Relaxed structures from a DFT study of interstitial H in amorphous In-Ga-Zn oxide (In:Ga:Zn = 1:2:1)

They can include metastable forms and reference structures, such as a clean host or a free molecule. Learned potentials proposed many of the starting structures, and made any amorphous part.

A periodic cell (Ga36HIn18O99Zn18, charge -1), relaxed in HSE06:
172
Lattice="12.8828 0 0 0 12.8828 0 0 0 12.8828" pbc="T T T"
O 11.323 0.138 0.074
O 3.609 5.639 0.316
O 3.339 2.759 0.425
Ga 1.129 9.261 0.633
O 12.797 5.204 0.756
O 9.362 6.903 0.836
Ga 4.573 7.223 0.835
Zn 4.723 1.412 0.858
In 1.702 6.38 1.038
O 6.377 6.703 1.096
O 10.24 10.187 1.139
In 8.198 10.497 1.088
O 8.624 1.9 1.247
In 10.946 8.212 1.217
Ga 9.254 3.679 1.315
Ga 6.225 4.816 1.403
Ga 2.297 12.006 1.392
Zn 12.213 1.083 1.546
O 2.37 10.203 1.563
Ga 5.266 11.261 1.641
O 6.954 12.027 1.745
O 0.224 8.099 1.756
O 3.992 12.58 1.843
O 3.212 7.538 2.016
O 7.882 4.628 2.11
O 1.019 0.111 2.211
Zn 3.291 3.832 2.227
Zn 8.157 6.945 2.345
Ga 7.547 0.88 2.4
O 5.897 1.673 2.382
Ga 12.525 4.405 2.446
O 10.669 3.806 2.473
O 5.254 9.643 2.45
O 1.738 4.959 2.632
O 0.013 2.613 2.814
O 4.989 4.767 2.784
O 8.025 9.056 2.765
Zn 3.396 9.182 2.957
O 11.183 0.501 3.274
O 11.029 8.089 3.324
Ga 1.425 1.601 3.384
O 3.081 2.29 3.412
Ga 12.801 8.555 3.557
Zn 12.663 11.993 3.82
O 8.165 0.023 3.92
Zn 4.717 1.402 3.923
Ga 6.429 9.054 3.853
O 12.325 5.448 3.972
O 8.823 6.401 4.026
O 0.528 10.227 3.976
O 10.728 10.854 4.024
In 10.736 2.411 4.094
Zn 8.229 4.485 4.177
O 8.642 2.657 4.26
Ga 5.174 5.737 4.345
O 5.39 7.58 4.404
In 9.585 9.213 4.438
Ga 9.891 12.385 4.369
In 1.487 5.699 4.564
Zn 10.72 6.181 4.678
O 0.881 0.615 4.807
O 1.04 7.704 4.752
O 3.372 9.585 4.857
O 5.993 10.584 4.889
O 6.662 5.156 5.327
O 3.549 5.833 5.3
O 3.921 12.741 5.267
O 7.72 8.768 5.39
O 5.738 1.956 5.542
Ga 4.339 10.977 5.605
O 10.03 0.762 5.737
In 7.853 1.23 5.683
O 1.463 4.004 5.763
In 1.398 9.579 5.81
O 11.5 2.975 5.951
In 8.202 6.757 6.049
O 10.283 7.816 5.96
Ga 2.155 0.308 6.061
O 9.508 5.056 6.097
In 3.981 7.765 6.136
O 9.036 11.123 6.09
Ga 7.27 10.677 6.209
Zn 6.448 3.62 6.565
O 1.541 11.568 6.596
Ga 4.96 0.816 6.827
O 6.571 12.517 6.75
In 3.114 3.719 6.942
Ga 11.327 1.215 7.021
O 3.161 1.56 6.999
Ga 0.171 3.491 6.955
O 12.566 9.466 7.057
O 7.808 2.498 7.346
O 2.638 8.798 7.323
O 0.266 1.611 7.416
Ga 10.225 3.993 7.385
Ga 11.04 8.538 7.439
O 4.343 10.931 7.441
O 4.944 4.011 7.626
O 5.322 7.229 7.609
O 11.382 12.308 7.643
O 11.974 4.769 7.799
Ga 9.751 11.441 7.768
O 6.976 9.964 7.882
H 2.903 5.674 8.037
O 8.021 7.09 8.128
In 0.136 11.204 8.098
O 10.389 2.286 8.197
Ga 6.611 8.274 8.393
O 1.63 3.661 8.502
O 10.174 9.8 8.518
Zn 5.181 5.543 8.726
Ga 3.189 10.062 8.707
O 5.212 0.745 8.75
In 5.938 11.611 8.761
O 11.132 7.401 8.912
O 8.734 12.475 8.912
In 8.605 1.676 9.091
O 9.509 4.547 9.09
Ga 12.052 5.871 9.25
In 1.021 1.781 9.328
O 1.83 11.237 9.27
Ga 2.304 5.2 9.529
Ga 8.351 5.883 9.493
O 0.883 6.438 9.718
O 6.755 5.067 9.858
O 2.89 8.58 9.936
O 5.99 8.311 10.121
O 4.413 10.736 10.078
Ga 4.424 1.525 10.205
O 0.076 9.457 10.216
O 12.792 0.087 10.293
O 3.982 5.891 10.299
O 12.393 2.775 10.4
In 10.93 8.89 10.413
O 2.628 1.294 10.471
Zn 10.413 3.556 10.543
Ga 1.235 8.07 10.514
O 6.922 11.137 10.533
O 4.673 3.294 10.555
Ga 4.294 7.649 10.627
Zn 8.832 11.516 10.639
O 7.496 2.157 10.804
O 11.537 5.244 10.918
O 10.085 1.659 10.954
Ga 6.467 3.647 10.972
O 8.82 6.728 11.047
In 0.852 11.338 11.09
O 2.076 4.322 11.224
O 10.491 10.738 11.17
Ga 11.836 1.196 11.441
Ga 5.979 9.715 11.471
Zn 3.887 11.852 11.535
O 5.01 0.694 11.823
In 0.156 4.044 11.944
Ga 3.815 4.19 12.035
Zn 6.582 12.471 12.014
Ga 10.23 6.067 12.119
O 11.26 7.7 12.103
Zn 8.826 1.296 12.325
Zn 2.058 1.549 12.345
O 1.561 7.906 12.345
O 4.704 8.324 12.275
O 2.226 12.333 12.43
O 9.757 4.27 12.528
Zn 7.718 7.39 12.518
O 7.489 9.261 12.502
O 8.442 12.272 12.453
O 5.837 4.063 12.684
O 5.265 11.012 12.69
O 0.209 2.046 12.771
Ga 11.108 11.237 12.819
O 0.009 10.572 12.858

A periodic cell (Ga36HIn18O99Zn18, charge -1), relaxed in r2SCAN:
172
Lattice="12.8828 0 0 0 12.8828 0 0 0 12.8828" pbc="T T T"
O 11.368 0.132 0.044
O 3.679 5.624 0.329
O 3.35 2.656 0.588
Ga 1.142 9.244 0.594
O 9.404 6.839 0.829
O 12.778 5.257 0.868
Ga 4.623 7.209 0.882
Zn 4.808 1.349 0.967
In 1.737 6.334 1.018
O 6.439 6.687 1.104
O 10.266 10.161 1.124
In 10.969 8.175 1.176
In 8.228 10.502 1.19
O 8.754 2.044 1.259
Ga 9.422 3.806 1.347
Ga 6.335 4.795 1.394
Ga 2.32 12.011 1.413
Zn 12.234 1.075 1.51
O 2.388 10.197 1.519
Ga 5.21 11.111 1.604
O 6.835 11.954 1.552
O 0.203 8.161 1.762
O 4.032 12.53 1.848
O 3.187 7.529 1.981
O 7.98 4.657 2.135
O 1.049 0.162 2.207
Zn 8.172 6.962 2.337
O 5.204 9.481 2.421
O 5.943 1.704 2.504
Zn 3.339 3.908 2.523
Ga 12.595 4.481 2.596
Ga 7.737 1.395 2.686
O 10.668 3.967 2.691
O 5.104 4.744 2.734
O 12.865 2.638 2.808
O 1.75 5.044 2.772
O 7.98 9.033 2.806
Zn 3.311 9.152 2.949
O 11.146 0.465 3.201
O 10.965 8.097 3.302
Ga 1.425 1.645 3.38
O 3.083 2.295 3.521
Ga 12.68 8.765 3.515
Zn 12.657 12.11 3.808
Ga 6.34 8.952 3.876
O 0.535 10.39 3.897
O 8.129 12.85 3.861
Zn 4.677 1.242 3.952
O 8.82 6.46 4.032
O 10.68 10.803 4.002
In 10.778 2.355 4.061
O 8.527 2.534 4.097
O 12.369 5.459 4.149
Zn 8.415 4.47 4.218
Ga 5.436 5.586 4.336
Ga 9.854 12.341 4.342
O 5.348 7.415 4.385
In 9.492 9.191 4.442
Zn 10.748 6.3 4.614
In 1.471 5.943 4.723
O 0.736 0.761 4.828
O 0.73 7.895 4.825
O 3.294 9.569 4.812
O 5.922 10.567 4.841
O 3.602 12.646 4.83
O 4 4.71 5.177
O 6.837 5.027 5.4
O 7.614 8.741 5.428
Ga 4.239 11.029 5.448
H 3.559 5.489 5.587
O 10.032 0.761 5.696
In 7.795 1.107 5.721
O 5.625 1.763 5.684
O 1.484 4.084 5.824
In 1.33 9.683 5.805
Ga 2.103 0.236 5.932
O 11.422 2.958 5.936
O 9.53 5.017 5.992
O 10.219 7.818 5.971
In 8.19 6.726 6.07
In 3.695 7.676 6.145
O 8.995 11.078 6.091
Ga 7.199 10.634 6.183
Zn 6.367 3.507 6.612
O 1.308 11.636 6.571
In 3.191 3.43 6.84
Ga 0.098 3.54 6.827
O 6.698 12.468 6.797
Ga 4.9 0.567 7.019
Ga 11.321 1.213 7.038
O 3.102 1.347 7.055
O 12.522 9.501 7.097
O 4.262 11.574 7.238
O 7.916 2.539 7.262
Ga 10.147 3.962 7.323
O 2.783 9.183 7.343
Ga 10.999 8.568 7.42
O 0.241 1.746 7.454
O 5.259 7.183 7.516
O 11.29 12.341 7.715
O 4.925 3.884 7.774
O 11.95 4.742 7.796
O 6.78 9.965 7.848
Ga 9.673 11.441 7.779
O 7.977 7.107 8.139
O 10.395 2.292 8.241
In 0.057 11.215 8.205
Ga 6.507 8.252 8.336
O 10.089 9.794 8.521
O 1.923 3.778 8.589
Zn 5.19 5.538 8.633
Ga 3.237 10.398 8.659
O 5.415 0.861 8.857
O 11.143 7.413 8.879
In 6.226 11.724 8.887
O 8.592 12.456 8.94
O 9.423 4.528 9.008
In 8.546 1.712 9.1
Ga 12.138 5.926 9.175
In 1.148 1.799 9.301
O 1.827 11.45 9.26
Ga 8.315 5.882 9.486
O 0.986 6.48 9.612
Ga 2.257 5.08 9.842
O 6.682 5.147 9.894
O 4.475 11.022 9.887
O 3.825 6.034 9.972
O 2.901 8.848 10.02
O 5.935 8.359 10.077
O 0.086 9.523 10.128
O 12.803 0.113 10.248
Zn 10.623 3.481 10.177
Ga 4.522 1.539 10.314
O 12.502 2.784 10.384
In 10.935 8.914 10.385
O 2.702 1.324 10.529
Ga 1.275 8.144 10.451
Ga 4.231 7.722 10.563
O 4.611 3.348 10.67
O 6.987 11.076 10.706
Zn 8.864 11.561 10.728
O 7.501 2.242 10.822
O 11.574 5.243 10.797
O 10.107 1.707 10.925
Ga 6.435 3.706 10.985
O 8.828 6.645 11.063
O 10.548 10.783 11.125
In 0.891 11.391 11.111
Ga 11.845 1.193 11.408
O 2.015 4.347 11.523
Zn 3.924 11.89 11.503
Ga 6.065 9.616 11.563
O 5.101 0.679 11.918
O 11.292 7.687 12.043
In 12.867 4.032 12.076
Ga 10.306 6.04 12.062
O 4.77 8.197 12.249
Zn 8.844 1.389 12.335
Ga 3.828 4.036 12.279
O 1.532 7.871 12.297
Zn 6.634 12.393 12.322
Zn 2.068 1.552 12.403
O 2.258 12.367 12.447
Zn 7.769 7.33 12.543
O 8.576 12.355 12.495
O 10.132 4.256 12.621
O 7.558 9.2 12.588
O 5.118 10.855 12.64
O 5.892 3.97 12.746
O 0.199 2.034 12.786
O 0.017 10.562 12.828
Ga 11.108 11.239 12.811

A periodic cell (Ga36HIn18O99Zn18, charge -1), relaxed in HSE06:
172
Lattice="12.8828 0 0 0 12.8828 0 0 0 12.8828" pbc="T T T"
O 11.351 0.128 0.044
O 3.684 5.572 0.338
O 3.327 2.51 0.464
Ga 1.1 9.239 0.602
O 9.409 6.834 0.834
O 12.855 5.234 0.909
Ga 4.635 7.152 0.854
Zn 4.793 1.334 0.951
In 1.785 6.3 1.034
O 6.446 6.652 1.09
O 10.235 10.148 1.098
In 10.95 8.18 1.171
In 8.21 10.439 1.203
O 8.798 2.061 1.268
Ga 9.467 3.817 1.37
Ga 6.353 4.768 1.4
Ga 2.323 11.99 1.366
Zn 12.247 1.082 1.49
O 2.346 10.184 1.532
O 6.839 11.885 1.523
Ga 5.205 11.079 1.572
O 0.142 8.213 1.788
O 4.033 12.493 1.794
O 3.22 7.507 1.963
O 8.007 4.652 2.13
O 1.086 0.18 2.168
Zn 8.184 6.935 2.341
O 5.196 9.488 2.445
O 5.974 1.683 2.469
Ga 12.628 4.499 2.644
Ga 7.766 1.441 2.691
O 10.7 3.966 2.725
O 0.034 2.663 2.772
O 5.191 4.804 2.795
O 7.946 8.995 2.814
O 1.755 5.143 2.886
Zn 3.311 9.137 2.928
Zn 3.386 4.111 2.996
O 11.188 0.483 3.217
Ga 1.486 1.679 3.3
O 10.916 8.103 3.3
O 3.144 2.305 3.483
Ga 12.596 8.848 3.52
O 8.152 0 3.845
Zn 12.754 12.208 3.799
Zn 4.727 1.236 3.935
Ga 6.327 8.957 3.893
O 0.479 10.446 3.92
O 10.585 10.777 3.94
In 10.779 2.357 4.069
O 8.546 2.549 4.11
O 8.806 6.456 4.055
Zn 8.433 4.477 4.25
O 12.358 5.463 4.199
Ga 9.874 12.351 4.304
Ga 5.512 5.637 4.401
O 5.329 7.444 4.445
In 9.45 9.183 4.447
Zn 10.748 6.343 4.612
O 0.822 0.834 4.782
In 1.397 6.059 4.809
O 3.27 9.572 4.799
O 3.635 12.634 4.771
O 0.605 7.971 4.855
O 5.93 10.558 4.858
O 4.027 4.685 5.114
H 3.5 5.436 5.45
O 7.616 8.731 5.445
Ga 4.239 11.022 5.424
O 6.87 5.043 5.464
O 10.048 0.76 5.674
In 7.814 1.073 5.726
O 5.671 1.734 5.664
In 1.316 9.718 5.794
Ga 2.168 0.257 5.873
O 11.434 2.963 5.929
O 1.501 4.153 5.868
O 9.551 5.032 6.01
O 10.225 7.849 5.988
In 8.238 6.736 6.102
In 3.662 7.678 6.14
O 8.989 11.084 6.115
Ga 7.201 10.63 6.2
O 1.316 11.687 6.511
Zn 6.378 3.471 6.62
Ga 0.102 3.548 6.812
O 6.703 12.454 6.808
In 3.173 3.447 6.877
Ga 4.922 0.56 7.009
Ga 11.304 1.244 7.035
O 3.145 1.373 6.987
O 12.522 9.575 7.11
O 4.238 11.589 7.197
O 7.898 2.479 7.274
Ga 10.177 3.999 7.342
O 2.76 9.188 7.319
Ga 11.023 8.607 7.425
O 0.232 1.766 7.458
O 5.197 7.192 7.523
O 4.919 3.917 7.727
O 11.271 12.381 7.717
O 11.968 4.748 7.804
O 6.747 9.954 7.846
Ga 9.671 11.447 7.791
O 7.931 7.085 8.146
In 0.071 11.318 8.134
O 10.379 2.318 8.23
Ga 6.471 8.243 8.32
O 10.094 9.805 8.53
O 1.932 3.773 8.616
Zn 5.177 5.537 8.642
Ga 3.209 10.382 8.643
O 5.405 0.843 8.847
O 11.177 7.439 8.87
In 6.206 11.712 8.887
O 8.598 12.465 8.947
O 9.432 4.554 9.006
In 8.548 1.706 9.108
Ga 12.144 5.938 9.183
O 1.786 11.413 9.238
In 1.117 1.829 9.309
Ga 8.285 5.865 9.494
O 0.99 6.47 9.634
O 4.453 11.009 9.842
Ga 2.249 5.069 9.876
O 6.664 5.119 9.896
O 3.811 6.024 9.973
O 2.895 8.823 10.017
O 5.925 8.342 10.064
O 12.795 0.117 10.25
Zn 10.632 3.49 10.166
O 0.101 9.485 10.188
Ga 4.506 1.514 10.306
O 12.497 2.798 10.391
In 10.964 8.926 10.383
O 2.687 1.28 10.459
Ga 1.284 8.118 10.491
Ga 4.228 7.707 10.55
O 4.598 3.319 10.683
O 6.977 11.04 10.683
Zn 8.854 11.555 10.724
O 7.516 2.265 10.814
O 11.582 5.25 10.799
O 10.108 1.729 10.921
Ga 6.408 3.69 11.001
O 8.804 6.578 11.084
O 10.539 10.775 11.126
In 0.842 11.362 11.083
Ga 11.83 1.191 11.407
O 1.991 4.339 11.543
Zn 3.928 11.852 11.482
Ga 6.076 9.58 11.55
O 5.106 0.624 11.87
O 11.257 7.693 12.039
In 12.846 4.026 12.105
Ga 10.309 6.039 12.058
O 4.788 8.146 12.233
Zn 8.838 1.401 12.333
Zn 2.036 1.482 12.333
Ga 3.793 3.964 12.315
O 1.524 7.853 12.339
Zn 6.63 12.35 12.305
O 2.239 12.297 12.397
Zn 7.766 7.304 12.549
O 8.558 12.38 12.462
O 7.563 9.174 12.578
O 5.106 10.799 12.615
O 10.232 4.27 12.673
O 0.178 2.018 12.755
O 5.89 3.93 12.771
O 12.876 10.566 12.827
Ga 11.087 11.239 12.809

A periodic cell (Ga36HIn18O99Zn18, charge -1), relaxed in r2SCAN:
172
Lattice="12.8828 0 0 0 12.8828 0 0 0 12.8828" pbc="T T T"
O 11.233 0.171 0.066
O 6.038 3.435 0.119
O 3.587 5.629 0.237
O 3.261 2.807 0.424
Ga 1.119 9.306 0.641
O 6.321 6.433 0.689
Zn 4.933 1.703 0.812
O 12.798 5.231 0.789
Ga 4.616 7.172 0.79
O 9.265 6.935 0.893
In 1.71 6.42 1.056
In 8.164 10.571 1.063
O 10.246 10.249 1.159
In 10.851 8.254 1.258
O 8.73 1.93 1.354
Ga 9.257 3.745 1.367
Ga 6.243 4.682 1.414
O 2.412 10.229 1.511
Ga 2.338 12.047 1.459
Zn 12.213 1.106 1.551
O 0.216 8.111 1.73
Ga 5.322 11.425 1.668
O 6.998 12.209 1.718
O 3.998 12.674 1.931
O 3.283 7.546 1.995
O 1.002 0.142 2.216
O 7.886 4.669 2.203
Zn 3.274 3.808 2.267
Zn 7.996 6.821 2.449
O 5.31 9.763 2.417
Ga 7.587 1.01 2.546
O 5.912 1.751 2.492
O 10.689 3.904 2.508
Ga 12.587 4.441 2.5
O 4.961 4.714 2.726
O 1.768 4.993 2.65
O 0.008 2.63 2.84
O 8.173 9.313 2.815
Zn 3.468 9.231 2.907
O 11.141 0.544 3.224
Ga 1.411 1.608 3.428
O 6.187 7.284 3.378
O 11.046 8.159 3.355
O 3.064 2.296 3.475
Ga 12.832 8.61 3.515
Ga 6.525 9.093 3.728
Zn 12.644 12.01 3.828
Zn 4.686 1.359 3.944
O 0.594 10.28 3.855
O 12.419 5.486 4.019
O 8.144 12.838 3.985
In 10.718 2.445 4.079
O 8.965 6.351 4.051
O 10.863 10.922 4.142
O 8.575 2.571 4.195
Ga 5.312 5.856 4.152
Zn 8.302 4.451 4.293
Ga 9.905 12.416 4.349
Zn 10.83 6.352 4.468
In 9.6 9.305 4.493
In 1.626 5.802 4.592
O 1.018 7.761 4.741
O 0.853 0.591 4.833
O 3.367 9.682 4.771
O 6.011 10.525 4.899
O 3.755 6.124 5.121
O 6.649 5.207 5.316
O 7.694 8.694 5.393
O 3.925 12.732 5.375
O 5.733 1.961 5.575
Ga 4.367 10.935 5.627
In 7.826 1.163 5.746
O 1.502 4.021 5.69
In 1.482 9.643 5.681
O 10.023 0.744 5.767
O 11.495 2.963 5.944
O 10.296 7.798 5.965
Ga 2.115 0.326 6.129
In 8.274 6.722 6.061
O 9.033 11.029 6.072
O 9.304 4.879 6.181
Ga 7.272 10.531 6.229
Zn 6.517 3.655 6.524
O 1.55 11.549 6.647
Ga 4.923 0.841 6.848
O 6.539 12.461 6.784
Ga 0.177 3.543 6.889
In 4.17 7.188 6.942
Ga 11.361 1.205 7.009
O 3.127 1.612 7.036
In 3.131 3.793 6.953
O 12.707 9.337 7.052
O 0.297 1.642 7.388
O 7.798 2.468 7.388
Ga 10.164 3.928 7.442
Ga 11.118 8.508 7.414
O 2.575 8.745 7.36
O 4.343 10.794 7.492
O 5.022 4.018 7.647
O 11.437 12.281 7.599
O 2.811 5.844 7.723
Ga 9.795 11.43 7.714
O 11.916 4.748 7.796
H 1.938 8.156 7.793
O 6.995 9.864 7.919
O 7.656 6.864 8.113
In 0.125 11.092 8.139
O 10.406 2.229 8.234
Ga 6.316 8.191 8.233
O 1.592 3.724 8.487
O 10.282 9.81 8.47
In 5.98 11.597 8.739
O 5.138 0.719 8.764
Ga 3.225 10.152 8.848
O 11.038 7.368 8.89
O 8.754 12.415 8.868
In 8.615 1.614 9.133
O 9.446 4.527 9.147
In 1.01 1.844 9.319
Zn 5.198 4.861 9.285
Ga 11.967 5.847 9.251
O 1.846 11.299 9.309
Ga 2.19 5.31 9.423
Ga 8.268 5.864 9.558
O 0.786 6.535 9.663
O 2.838 8.568 9.893
O 5.875 8.302 10.034
Ga 4.413 1.532 10.229
O 0.026 9.512 10.165
O 4.425 10.765 10.191
O 12.782 0.127 10.289
O 6.842 4.937 10.31
O 3.881 5.895 10.267
O 12.338 2.817 10.392
In 10.849 8.853 10.404
O 2.606 1.411 10.511
Ga 1.16 8.121 10.545
O 6.922 11.179 10.531
Zn 10.319 3.591 10.635
Zn 8.828 11.457 10.595
O 7.315 1.819 10.743
O 4.708 3.341 10.665
Ga 4.245 7.645 10.654
O 11.479 5.278 10.948
O 10.026 1.69 11.037
O 8.867 6.869 10.982
O 1.938 4.39 11.14
O 10.508 10.745 11.126
In 0.865 11.4 11.12
Ga 6.586 3.381 11.268
Ga 11.825 1.244 11.406
Ga 5.941 9.764 11.472
Zn 3.925 11.902 11.663
O 4.98 0.76 11.862
Zn 6.668 12.664 11.92
In 0.076 4.066 11.975
Ga 3.572 4.181 11.986
O 11.247 7.733 12.148
Ga 10.178 6.132 12.152
O 1.556 7.949 12.337
O 4.653 8.376 12.274
Zn 2.034 1.53 12.408
O 8.488 12.183 12.432
O 9.668 4.334 12.544
Zn 7.676 7.385 12.489
O 7.459 9.262 12.485
O 2.229 12.387 12.476
Zn 9.248 1.024 12.664
O 5.348 11.103 12.721
O 0.161 2.048 12.781
Ga 11.093 11.233 12.79
O 0.001 10.621 12.857

A periodic cell (Ga36HIn18O99Zn18, charge -1), relaxed in HSE06:
172
Lattice="12.8828 0 0 0 12.8828 0 0 0 12.8828" pbc="T T T"
O 11.225 0.173 0.083
O 6.028 3.426 0.118
O 3.566 5.605 0.234
O 3.243 2.79 0.418
Ga 1.102 9.307 0.63
O 6.301 6.41 0.681
Zn 4.892 1.667 0.81
O 12.832 5.221 0.796
Ga 4.602 7.143 0.759
O 9.259 6.945 0.915
In 1.711 6.424 1.063
In 8.167 10.562 1.052
O 10.241 10.254 1.15
In 10.831 8.267 1.262
O 8.726 1.917 1.368
Ga 9.261 3.731 1.386
Ga 6.248 4.668 1.413
Ga 2.327 12.039 1.422
O 2.387 10.227 1.51
Zn 12.221 1.119 1.561
Ga 5.319 11.412 1.637
O 0.196 8.124 1.723
O 7.001 12.169 1.73
O 3.995 12.665 1.845
O 3.288 7.542 1.971
O 1.015 0.143 2.203
O 7.888 4.659 2.205
Zn 3.278 3.825 2.265
O 5.314 9.777 2.425
Ga 7.569 0.962 2.511
O 5.915 1.724 2.473
O 10.711 3.877 2.501
Ga 12.601 4.441 2.504
Zn 8.016 6.787 2.479
O 4.975 4.716 2.732
O 1.782 5.014 2.662
O 0.045 2.639 2.829
O 8.187 9.35 2.828
Zn 3.476 9.227 2.884
O 11.161 0.577 3.257
Ga 1.431 1.603 3.41
O 6.218 7.288 3.382
O 11.042 8.184 3.354
O 3.079 2.298 3.459
Ga 12.83 8.621 3.504
Ga 6.545 9.098 3.719
Zn 12.656 12.019 3.845
O 0.579 10.279 3.876
Zn 4.717 1.422 3.959
O 12.426 5.487 4.015
O 8.157 12.877 3.985
In 10.724 2.469 4.093
O 8.993 6.333 4.08
O 10.851 10.948 4.143
Ga 5.322 5.869 4.152
O 8.618 2.605 4.258
Zn 8.303 4.465 4.335
Ga 9.913 12.449 4.349
Zn 10.861 6.397 4.471
In 9.608 9.33 4.501
In 1.633 5.809 4.594
O 1.012 7.758 4.722
O 3.365 9.694 4.749
O 0.895 0.596 4.823
O 6.024 10.496 4.915
O 3.761 6.158 5.107
O 6.645 5.221 5.324
O 7.725 8.69 5.395
O 3.966 12.718 5.363
O 5.758 1.961 5.578
Ga 4.38 10.917 5.618
O 1.497 4.052 5.713
In 1.501 9.618 5.666
O 10.011 0.733 5.798
In 7.844 1.185 5.751
O 11.484 2.979 5.949
O 10.319 7.82 5.972
Ga 2.183 0.301 6.077
In 8.296 6.739 6.076
O 9.039 11.02 6.089
Ga 7.285 10.522 6.239
O 9.256 4.887 6.253
Zn 6.513 3.666 6.542
O 1.585 11.54 6.601
Ga 4.952 0.834 6.843
O 6.543 12.454 6.795
Ga 0.164 3.557 6.891
In 4.172 7.157 6.949
Ga 11.343 1.232 7.024
O 3.149 1.609 6.989
In 3.111 3.774 6.972
O 12.726 9.349 7.049
O 2.581 8.727 7.347
O 0.264 1.68 7.411
O 7.75 2.434 7.419
Ga 11.138 8.523 7.424
Ga 10.166 3.956 7.48
O 4.33 10.778 7.479
O 4.997 4.035 7.632
O 11.452 12.301 7.598
O 2.804 5.835 7.721
Ga 9.815 11.441 7.714
O 11.916 4.76 7.814
H 1.945 8.145 7.782
O 6.974 9.853 7.913
O 7.661 6.866 8.125
In 0.15 11.128 8.06
O 10.376 2.247 8.238
Ga 6.315 8.179 8.234
O 1.594 3.722 8.496
O 10.311 9.826 8.474
In 5.944 11.574 8.724
O 5.112 0.701 8.758
Ga 3.208 10.146 8.834
O 11.061 7.391 8.905
O 8.795 12.423 8.88
In 8.606 1.604 9.138
O 9.465 4.55 9.179
In 0.97 1.869 9.332
Zn 5.181 4.844 9.289
Ga 11.958 5.856 9.273
O 1.812 11.278 9.282
Ga 2.186 5.31 9.423
Ga 8.25 5.853 9.569
O 0.785 6.527 9.676
O 2.834 8.564 9.884
O 5.872 8.307 10.029
Ga 4.382 1.52 10.213
O 0.045 9.495 10.204
O 4.404 10.764 10.165
O 12.775 0.149 10.312
O 6.838 4.886 10.284
O 3.872 5.899 10.257
O 12.32 2.835 10.411
In 10.891 8.875 10.408
O 2.579 1.416 10.486
O 6.912 11.167 10.5
Ga 4.245 7.646 10.633
Ga 1.173 8.106 10.555
Zn 8.825 11.451 10.592
O 7.311 1.803 10.744
O 4.689 3.325 10.666
Zn 10.307 3.604 10.674
O 11.485 5.296 10.973
O 8.829 6.829 11.011
O 10.02 1.699 11.056
O 1.93 4.382 11.137
O 10.503 10.741 11.141
In 0.834 11.397 11.088
Ga 6.56 3.353 11.267
Ga 11.813 1.257 11.423
Ga 5.952 9.753 11.462
Zn 3.922 11.886 11.654
O 4.96 0.749 11.834
Zn 6.659 12.668 11.853
In 0.077 4.076 11.98
Ga 3.552 4.156 11.989
Ga 10.161 6.138 12.161
O 11.204 7.748 12.157
O 1.552 7.942 12.348
O 4.657 8.355 12.257
Zn 2.014 1.514 12.385
O 8.462 12.18 12.425
O 2.209 12.363 12.44
Zn 7.665 7.38 12.514
O 7.456 9.26 12.489
O 9.686 4.339 12.575
Zn 9.249 1.006 12.674
O 5.353 11.089 12.696
O 0.151 2.056 12.776
O 0.001 10.629 12.843
Ga 11.099 11.238 12.794
